Relaxed structures from a DFT study of O on N's site at the threading screw (c-type) dislocation in GaN (P63mc)

They can include metastable forms and reference structures, such as a clean host or a free molecule. Learned potentials proposed many of the starting structures, and made any amorphous part.

The defect in the dipole's cell (Ga336N335O, charge +1), relaxed in r2SCAN:
672
Lattice="17.5781 -19.2567 2.5678 20.6375 19.2567 -2.5087 0 0 10.3674" pbc="T T T"
N 15.379 13.301 -1.389
N 16.965 10.537 -1.332
N 23.314 10.564 -1.298
N 24.896 13.328 -1.291
N 20.138 10.546 -1.244
N 18.546 13.311 -1.186
N 21.721 13.321 -1.159
N 23.291 16.092 -0.991
Ga 13.744 8.701 -0.914
Ga 26.527 8.729 -0.887
N 20.115 16.083 -0.946
Ga 15.336 11.458 -0.795
Ga 15.338 5.949 -0.655
Ga 24.926 5.986 -0.675
Ga 16.93 8.71 -0.672
Ga 23.34 8.734 -0.657
Ga 24.935 11.481 -0.729
Ga 20.134 8.72 -0.583
Ga 18.525 11.466 -0.61
Ga 21.74 11.477 -0.589
Ga 16.929 14.213 -0.57
Ga 18.539 5.955 -0.499
Ga 21.733 5.97 -0.502
Ga 20.127 14.218 -0.457
Ga 23.326 14.226 -0.508
N 4.249 3.241 -0.253
Ga 16.95 3.208 -0.324
Ga 20.142 3.216 -0.273
Ga 23.324 3.24 -0.34
Ga 18.514 16.96 -0.239
Ga 21.704 16.968 -0.224
Ga 12.197 0.459 0.019
Ga 15.383 0.463 -0.008
Ga 18.566 0.465 0.006
Ga 21.737 0.478 0.017
Ga 24.879 0.514 -0.005
N 32.807 3.208 0.001
N 7.496 3.231 0.057
N 9.263 0.389 0.232
Ga 2.632 2.291 0.23
Ga 23.384 -2.266 0.385
Ga 5.827 2.289 0.351
Ga 34.458 2.261 0.382
N 28.252 -3.169 0.489
Ga 13.825 -2.286 0.48
N 9.053 5.951 0.502
N 31.227 5.962 0.472
Ga 26.564 -2.238 0.621
Ga 31.253 2.237 0.644
N 29.579 3.205 0.64
N 10.621 8.706 0.696
N 29.655 8.728 0.733
Ga 24.98 -5.017 0.786
N 8.947 -3.147 0.774
N 10.74 3.215 0.807
Ga 32.87 5.014 0.847
N 7.43 -5.927 0.918
Ga 12.244 -5.025 0.906
Ga 10.634 -2.245 0.936
Ga 9.05 2.386 0.871
Ga 7.393 5.033 0.871
N 28.065 5.963 0.928
N 12.222 5.946 0.972
N 13.793 8.699 1.041
Ga 10.652 -7.772 1.139
Ga 26.567 -7.781 1.082
N 31.379 -3.166 1.148
Ga 8.984 7.78 1.149
N 26.485 8.73 1.067
Ga 28.149 -4.998 1.19
N 15.391 11.441 1.157
N 24.9 11.495 1.225
N 5.813 -3.165 1.314
N 26.494 3.175 1.339
Ga 29.715 5.015 1.309
N 15.371 5.923 1.301
N 24.903 5.957 1.279
N 16.965 8.688 1.278
N 23.313 8.721 1.293
N 18.554 11.464 1.341
Ga 29.735 -7.787 1.448
Ga 9.065 -4.985 1.361
N 13.8 3.139 1.438
Ga 10.58 5.024 1.39
N 20.138 8.708 1.369
N 21.725 11.479 1.362
N 16.976 14.225 1.384
N 23.309 14.251 1.446
Ga 7.483 -7.77 1.497
N 34.517 -3.17 1.52
Ga 29.733 -2.202 1.538
N 18.551 5.937 1.453
N 21.73 5.952 1.45
Ga 12.159 7.787 1.537
Ga 28.119 7.8 1.543
N 20.138 14.236 1.496
N 16.971 3.167 1.632
N 23.331 3.186 1.616
Ga 13.75 10.538 1.649
Ga 31.323 -5.032 1.686
N 7.162 -0.372 1.661
N 28.247 0.359 1.722
N 20.152 3.181 1.682
Ga 26.529 10.566 1.715
N 18.547 16.994 1.714
N 21.713 17.002 1.73
Ga 5.881 -5.029 1.784
N 4.163 -0.391 1.804
Ga 28.129 2.295 1.839
Ga 26.535 5.054 1.814
Ga 15.338 7.781 1.842
Ga 24.939 7.808 1.849
Ga 15.365 13.26 1.843
Ga 7.398 -2.252 1.887
N 1.022 -0.41 1.853
N 32.873 -0.374 1.87
N 36.064 -0.412 1.922
N 15.413 0.395 1.948
Ga 13.745 5.026 1.868
Ga 16.944 10.531 1.895
Ga 23.341 10.564 1.928
Ga 24.933 13.322 1.936
N 12.25 0.291 1.974
N 18.588 0.419 1.962
N 21.774 0.426 1.974
N 24.977 0.416 1.959
Ga 18.536 7.788 1.997
Ga 21.746 7.803 2.001
Ga 20.14 10.557 1.987
Ga 18.54 13.296 2.043
N 29.535 -0.282 2.053
Ga 12.226 2.219 2.052
Ga 16.942 5.038 2.099
Ga 23.344 5.056 2.085
Ga 21.736 13.311 2.07
N 18.609 -16.023 2.249
Ga 4.251 -2.277 2.187
Ga 32.899 -2.291 2.153
N 2.619 2.352 2.186
Ga 20.144 5.046 2.165
Ga 23.324 16.062 2.236
N 15.395 -16.031 2.303
N 17.016 -2.338 2.277
N 20.209 -2.326 2.262
N 23.414 -2.322 2.345
Ga 8.805 0.344 2.306
Ga 15.376 2.285 2.317
Ga 24.943 2.313 2.284
N 34.442 2.341 2.342
N 5.806 2.381 2.301
Ga 20.127 16.048 2.281
N 13.836 -2.362 2.432
Ga 18.561 2.296 2.398
Ga 21.752 2.305 2.398
N 17 -13.291 2.5
N 20.212 -13.284 2.509
N 18.614 -5.072 2.484
N 21.813 -5.063 2.534
N 18.608 -10.55 2.604
N 17.01 -7.815 2.628
N 20.213 -7.807 2.616
N 15.418 -5.082 2.582
N 26.649 -2.337 2.6
Ga 2.601 0.464 2.588
Ga 5.717 0.476 2.582
N 31.229 2.422 2.635
N 13.787 -13.295 2.651
N 23.426 -13.288 2.69
N 15.401 -10.555 2.682
N 21.816 -10.545 2.683
N 25.012 -5.048 2.741
Ga 17.003 -0.457 2.699
Ga 20.182 -0.448 2.703
Ga 23.372 -0.434 2.732
Ga 34.479 0.442 2.689
Ga 31.362 0.543 2.69
Ga 37.654 0.455 2.666
Ga 17.015 -16.973 2.8
N 13.811 -7.818 2.793
N 23.415 -7.799 2.755
Ga 13.843 -0.462 2.751
Ga 26.58 -0.426 2.756
N 8.966 2.271 2.827
N 7.423 5.061 2.825
N 32.846 5.076 2.803
N 12.198 -10.541 2.907
N 25.018 -10.549 2.916
N 12.231 -5.093 2.858
N 10.678 -2.423 2.896
N 26.604 -7.796 3.038
Ga 18.616 -3.204 2.977
Ga 21.804 -3.191 3.015
Ga 4.202 3.214 2.974
Ga 15.416 -14.229 3.123
Ga 18.607 -14.22 3.057
Ga 21.793 -14.219 3.145
N 10.609 -7.773 3.096
N 28.203 -5.06 3.148
Ga 15.443 -3.213 3.065
Ga 10.715 -0.537 3.106
N 9.034 7.768 3.107
Ga 17.016 -11.473 3.235
Ga 20.202 -11.465 3.238
Ga 17.027 -5.964 3.202
Ga 20.209 -5.953 3.182
Ga 25.004 -3.166 3.192
Ga 32.873 3.197 3.223
Ga 15.43 -8.723 3.34
Ga 18.614 -8.714 3.255
Ga 21.798 -8.707 3.322
Ga 23.392 -5.942 3.312
N 9.01 -4.993 3.322
Ga 7.378 3.181 3.269
N 29.631 5.031 3.27
Ga 13.827 -11.474 3.385
Ga 23.384 -11.466 3.401
N 29.786 -7.797 3.404
Ga 13.853 -5.977 3.381
Ga 12.302 -3.243 3.362
N 10.628 4.972 3.352
Ga 24.975 -8.71 3.538
N 7.433 -7.756 3.454
N 29.933 -2.483 3.48
N 12.206 7.753 3.496
N 28.067 7.794 3.5
Ga 12.24 -8.708 3.568
Ga 26.558 -5.95 3.608
N 31.417 -5.087 3.634
N 13.791 10.529 3.605
Ga 10.652 -11.471 3.678
Ga 10.656 -5.936 3.724
N 5.845 -4.981 3.742
Ga 28.194 -3.232 3.713
Ga 8.978 5.926 3.726
Ga 31.291 5.943 3.697
N 26.488 10.563 3.671
N 7.429 -2.172 3.846
N 27.955 2.253 3.794
N 13.797 4.987 3.827
N 26.461 5.043 3.769
N 15.378 7.765 3.799
N 24.894 7.803 3.804
N 16.965 10.535 3.849
N 15.379 13.301 3.795
Ga 9.067 -8.697 3.899
Ga 28.147 -8.712 3.87
Ga 29.63 3.209 3.877
Ga 10.57 8.7 3.923
N 23.314 10.562 3.883
N 24.896 13.327 3.892
Ga 29.746 -5.966 4.036
Ga 9.08 -3.166 3.979
N 12.242 2.177 3.997
Ga 10.563 3.137 3.999
N 23.304 5.042 4.04
N 18.554 7.781 3.969
N 21.724 7.797 3.974
Ga 29.706 8.718 3.96
N 20.138 10.552 3.959
N 18.545 13.312 3.999
N 21.721 13.322 4.026
Ga 7.481 -5.93 4.145
N 32.986 -2.266 4.101
N 4.255 -2.233 4.142
Ga 29.727 -0.703 4.127
N 16.967 5.014 4.055
N 20.139 5.027 4.119
N 24.872 2.284 4.235
Ga 12.15 5.931 4.199
Ga 28.11 5.97 4.157
N 20.115 16.083 4.238
N 23.292 16.092 4.193
N 15.382 2.247 4.271
Ga 13.743 8.7 4.267
Ga 26.528 8.728 4.294
Ga 31.39 -3.304 4.4
N 18.558 2.265 4.352
N 21.727 2.276 4.351
Ga 15.337 11.457 4.385
Ga 5.898 -3.173 4.539
N 2.644 0.502 4.54
N 5.848 0.536 4.515
Ga 15.338 5.947 4.527
Ga 24.927 5.984 4.507
Ga 16.928 8.708 4.499
Ga 20.134 8.718 4.502
Ga 23.342 8.732 4.515
Ga 24.935 11.479 4.451
N 31.306 0.41 4.645
N 34.492 0.481 4.642
N 37.671 0.491 4.62
Ga 26.507 3.253 4.566
Ga 18.524 11.467 4.564
Ga 21.743 11.477 4.584
Ga 16.929 14.213 4.612
Ga 34.521 -3.224 4.746
N 13.777 -0.51 4.707
N 16.977 -0.492 4.654
N 20.158 -0.483 4.657
N 23.314 -0.478 4.685
N 26.401 -0.478 4.716
Ga 13.739 3.197 4.66
Ga 18.538 5.95 4.674
Ga 21.733 5.965 4.67
Ga 20.127 14.218 4.725
Ga 23.326 14.226 4.673
N 17.005 -16.917 4.757
Ga 23.325 3.238 4.841
N 18.601 -3.228 4.932
Ga 7.506 -0.401 4.9
Ga 28.009 0.509 4.926
N 4.249 3.241 4.931
Ga 16.949 3.206 4.857
Ga 20.142 3.215 4.908
Ga 18.514 16.96 4.944
N 18.604 -14.175 5.012
N 15.393 -3.234 5.022
N 21.808 -3.222 4.972
Ga 4.258 -0.446 5.038
Ga 21.704 16.968 4.958
N 15.403 -14.182 5.078
N 21.802 -14.165 5.099
N 20.214 -5.964 5.136
Ga 1.056 -0.457 5.081
Ga 32.891 -0.502 5.082
Ga 36.084 -0.471 5.147
N 10.464 -0.406 5.086
N 17.006 -11.443 5.189
N 20.21 -11.437 5.191
N 18.611 -8.704 5.208
N 17.007 -5.969 5.156
N 25.021 -3.216 5.153
Ga 12.197 0.459 5.203
Ga 15.383 0.463 5.175
Ga 18.566 0.464 5.189
Ga 21.737 0.477 5.2
Ga 24.879 0.513 5.179
N 7.496 3.231 5.241
N 32.807 3.209 5.184
N 13.803 -11.445 5.34
N 15.405 -8.707 5.294
N 21.817 -8.703 5.276
N 13.796 -5.965 5.338
N 23.423 -5.962 5.268
N 12.166 -3.208 5.326
N 23.413 -11.447 5.356
N 9.264 0.389 5.416
Ga 2.632 2.291 5.413
Ga 15.415 -16.06 5.529
Ga 18.601 -16.049 5.477
N 12.198 -8.704 5.524
N 25.019 -8.716 5.495
Ga 17.007 -2.288 5.506
Ga 20.195 -2.283 5.49
Ga 5.828 2.289 5.535
N 10.606 -11.466 5.635
N 26.623 -5.955 5.567
Ga 23.384 -2.266 5.569
Ga 34.457 2.261 5.566
Ga 17.011 -13.303 5.729
Ga 20.194 -13.295 5.737
N 10.59 -5.937 5.684
Ga 18.611 -5.038 5.714
N 28.252 -3.169 5.672
Ga 13.825 -2.287 5.664
N 9.054 5.952 5.685
N 31.226 5.962 5.656
Ga 18.607 -10.545 5.834
N 28.2 -8.726 5.828
Ga 20.205 -7.788 5.846
Ga 15.427 -5.041 5.813
Ga 21.799 -5.03 5.763
Ga 26.564 -2.238 5.805
Ga 31.253 2.238 5.828
N 29.578 3.206 5.824
Ga 13.831 -13.304 5.878
Ga 23.377 -13.3 5.916
Ga 15.424 -10.549 5.911
Ga 21.794 -10.542 5.912
N 9.02 -8.702 5.856
Ga 17.019 -7.793 5.859
N 10.622 8.706 5.88
N 29.654 8.729 5.917
Ga 13.833 -7.794 6.023
Ga 23.391 -7.785 5.984
N 29.793 -5.953 5.993
Ga 24.98 -5.017 5.969
N 8.947 -3.147 5.958
N 10.741 3.216 5.991
Ga 32.87 5.014 6.031
Ga 24.978 -10.552 6.144
Ga 12.239 -10.547 6.134
N 7.43 -5.927 6.101
Ga 12.244 -5.025 6.09
Ga 10.634 -2.245 6.12
Ga 9.051 2.386 6.055
Ga 7.393 5.033 6.055
N 28.063 5.963 6.112
N 12.224 5.947 6.156
N 13.796 8.7 6.224
Ga 10.652 -7.772 6.323
Ga 26.567 -7.781 6.265
N 31.379 -3.166 6.332
Ga 8.985 7.78 6.333
N 26.482 8.732 6.251
N 15.392 11.441 6.34
Ga 28.149 -4.998 6.373
N 24.899 11.495 6.408
Ga 9.065 -4.985 6.545
N 5.813 -3.165 6.498
N 26.493 3.177 6.523
Ga 29.714 5.016 6.493
N 15.375 5.925 6.485
N 24.899 5.959 6.463
N 16.974 8.694 6.457
O 20.137 8.709 6.544
N 23.303 8.727 6.472
N 18.553 11.452 6.52
N 21.727 11.468 6.54
Ga 29.735 -7.787 6.631
N 13.801 3.14 6.622
Ga 10.581 5.025 6.574
N 18.561 5.941 6.632
N 21.719 5.958 6.628
N 16.976 14.223 6.566
N 23.31 14.249 6.628
Ga 7.483 -7.771 6.68
N 34.517 -3.17 6.704
Ga 29.733 -2.202 6.721
Ga 12.159 7.787 6.721
Ga 28.119 7.8 6.727
N 20.138 14.231 6.679
N 7.162 -0.372 6.845
N 16.974 3.168 6.815
N 23.329 3.187 6.799
Ga 13.749 10.54 6.833
Ga 31.322 -5.032 6.869
N 28.246 0.359 6.906
N 20.153 3.182 6.865
Ga 26.53 10.568 6.9
N 18.547 16.992 6.897
N 21.713 17 6.913
Ga 5.881 -5.029 6.967
N 1.022 -0.41 7.037
N 4.163 -0.391 6.988
Ga 28.128 2.295 7.023
Ga 26.534 5.054 6.998
Ga 15.333 7.782 7.026
Ga 24.944 7.809 7.033
Ga 15.363 13.26 7.027
Ga 7.398 -2.252 7.07
N 32.873 -0.375 7.054
N 36.064 -0.412 7.106
N 15.414 0.396 7.131
N 18.588 0.419 7.145
N 24.976 0.417 7.142
Ga 13.746 5.027 7.053
Ga 16.937 10.535 7.087
Ga 23.347 10.567 7.12
Ga 24.935 13.322 7.121
N 29.535 -0.282 7.236
N 12.251 0.292 7.158
N 21.774 0.426 7.157
Ga 12.226 2.22 7.236
Ga 18.472 7.755 7.211
Ga 21.81 7.769 7.215
Ga 20.14 10.625 7.2
Ga 18.537 13.3 7.228
Ga 32.898 -2.291 7.336
Ga 16.939 5.034 7.285
Ga 23.346 5.052 7.271
Ga 21.738 13.315 7.256
N 18.609 -16.023 7.432
Ga 4.251 -2.277 7.37
N 20.209 -2.326 7.446
N 2.619 2.352 7.37
Ga 20.144 5.041 7.358
Ga 23.324 16.062 7.42
N 15.395 -16.031 7.487
N 17.017 -2.337 7.461
N 23.414 -2.321 7.528
Ga 8.805 0.344 7.49
Ga 15.376 2.285 7.501
Ga 24.942 2.313 7.468
N 34.442 2.341 7.526
N 5.806 2.381 7.484
Ga 20.127 16.047 7.466
N 13.836 -2.362 7.615
Ga 18.561 2.295 7.583
Ga 21.752 2.304 7.583
N 17 -13.291 7.684
N 20.212 -13.284 7.692
N 18.614 -5.072 7.668
N 21.813 -5.063 7.718
N 13.787 -13.295 7.835
N 18.608 -10.549 7.788
N 17.01 -7.815 7.812
N 20.213 -7.807 7.799
N 15.418 -5.082 7.766
N 26.648 -2.337 7.784
Ga 2.601 0.464 7.771
Ga 5.717 0.476 7.766
Ga 37.654 0.454 7.85
N 31.229 2.422 7.819
N 23.426 -13.288 7.874
N 15.401 -10.555 7.865
N 21.816 -10.545 7.867
N 23.415 -7.799 7.939
N 25.012 -5.048 7.925
Ga 13.844 -0.461 7.935
Ga 17.004 -0.456 7.883
Ga 20.182 -0.449 7.887
Ga 23.372 -0.433 7.916
Ga 26.58 -0.425 7.94
Ga 34.479 0.442 7.872
Ga 31.362 0.543 7.873
Ga 17.015 -16.972 7.984
N 13.811 -7.818 7.976
N 12.232 -5.092 8.042
N 8.966 2.271 8.011
N 7.424 5.061 8.009
N 32.846 5.076 7.987
N 12.197 -10.541 8.091
N 25.018 -10.549 8.1
N 10.678 -2.423 8.08
Ga 18.607 -14.22 8.241
N 26.604 -7.796 8.221
Ga 15.443 -3.213 8.249
Ga 18.616 -3.204 8.161
Ga 21.804 -3.191 8.199
Ga 4.202 3.214 8.158
Ga 15.416 -14.228 8.307
Ga 21.793 -14.218 8.329
N 10.608 -7.773 8.28
N 28.203 -5.06 8.332
Ga 10.715 -0.536 8.289
N 9.034 7.768 8.291
Ga 17.015 -11.473 8.419
Ga 20.202 -11.465 8.422
Ga 18.614 -8.714 8.439
Ga 17.027 -5.964 8.386
Ga 20.209 -5.953 8.365
Ga 25.004 -3.166 8.375
Ga 32.873 3.197 8.406
Ga 15.43 -8.723 8.523
Ga 21.798 -8.707 8.506
Ga 23.392 -5.942 8.495
N 9.01 -4.993 8.505
Ga 12.302 -3.242 8.546
Ga 7.378 3.181 8.453
N 10.629 4.973 8.536
N 29.631 5.032 8.454
Ga 13.827 -11.474 8.568
Ga 23.385 -11.466 8.585
N 7.433 -7.756 8.637
N 29.787 -7.797 8.588
Ga 13.853 -5.977 8.565
Ga 24.975 -8.71 8.722
N 29.933 -2.482 8.664
N 12.207 7.754 8.679
N 28.066 7.795 8.683
Ga 12.24 -8.708 8.751
Ga 26.557 -5.949 8.792
N 31.416 -5.087 8.818
N 13.791 10.53 8.788
Ga 10.651 -11.471 8.862
Ga 10.657 -5.935 8.908
N 5.845 -4.982 8.925
Ga 28.194 -3.232 8.896
Ga 8.978 5.926 8.909
Ga 31.291 5.943 8.881
N 26.488 10.563 8.855
N 7.429 -2.172 9.029
N 27.955 2.254 8.977
N 13.797 4.989 9.01
N 26.46 5.044 8.953
N 15.381 7.767 8.98
N 24.892 7.805 8.986
Ga 9.067 -8.696 9.083
Ga 28.147 -8.712 9.054
Ga 29.63 3.209 9.061
N 18.559 7.788 9.133
N 21.719 7.804 9.137
Ga 10.57 8.701 9.107
Ga 29.705 8.718 9.144
Ga 29.746 -5.966 9.219
Ga 9.08 -3.165 9.162
N 12.242 2.178 9.181
Ga 10.563 3.137 9.182
N 16.969 5.017 9.237
N 23.302 5.045 9.222
Ga 7.481 -5.929 9.329
N 32.986 -2.267 9.284
N 4.254 -2.234 9.326
Ga 29.727 -0.703 9.311
N 20.139 5.031 9.306
Ga 28.11 5.97 9.341
N 24.871 2.286 9.418
Ga 12.15 5.931 9.383
N 15.383 2.249 9.455
N 18.558 2.266 9.536
N 21.727 2.277 9.535
Ga 31.39 -3.304 9.583
Ga 5.898 -3.174 9.723
N 2.643 0.501 9.724
N 5.848 0.536 9.699
N 16.977 -0.491 9.838
N 20.158 -0.482 9.841
N 31.307 0.409 9.828
N 34.492 0.481 9.826
N 37.671 0.491 9.804
Ga 13.74 3.198 9.844
Ga 26.507 3.254 9.75
N 17.004 -16.917 9.941
Ga 34.521 -3.225 9.93
N 13.777 -0.509 9.891
N 23.314 -0.478 9.869
N 26.401 -0.477 9.899
N 18.601 -3.227 10.116
Ga 7.506 -0.402 10.084
Ga 28.009 0.509 10.109
N 18.604 -14.175 10.196
N 15.393 -3.234 10.205
N 21.808 -3.222 10.156
Ga 4.258 -0.446 10.222
N 15.403 -14.182 10.262
N 21.802 -14.166 10.282
N 17.007 -5.968 10.34
N 20.214 -5.964 10.32
N 25.021 -3.215 10.336
Ga 1.056 -0.457 10.265
Ga 32.891 -0.503 10.266
Ga 36.084 -0.472 10.331
N 10.464 -0.406 10.27
N 17.006 -11.443 10.372
N 20.21 -11.437 10.375
N 18.611 -8.704 10.392
N 13.803 -11.445 10.523
N 23.413 -11.447 10.539
N 15.405 -8.707 10.477
N 21.817 -8.703 10.46
N 13.796 -5.965 10.522
N 23.423 -5.962 10.452
N 12.167 -3.207 10.509
Ga 15.415 -16.06 10.713
Ga 18.601 -16.049 10.66
N 12.198 -8.704 10.708
N 25.019 -8.715 10.679
Ga 17.007 -2.288 10.69
Ga 20.195 -2.283 10.673
N 10.606 -11.466 10.819
N 26.623 -5.955 10.751
Ga 17.011 -13.303 10.913
Ga 20.194 -13.295 10.921
N 10.59 -5.937 10.867
Ga 18.612 -5.038 10.897
Ga 21.799 -5.03 10.947
Ga 18.607 -10.545 11.018
N 9.02 -8.701 11.039
N 28.2 -8.726 11.012
Ga 17.019 -7.793 11.043
Ga 20.205 -7.788 11.029
Ga 15.427 -5.041 10.996
Ga 13.831 -13.304 11.061
Ga 23.377 -13.3 11.1
Ga 15.424 -10.549 11.095
Ga 21.794 -10.542 11.096
Ga 13.833 -7.793 11.207
Ga 23.391 -7.785 11.168
N 29.793 -5.952 11.176
Ga 24.978 -10.552 11.327
Ga 12.239 -10.547 11.318
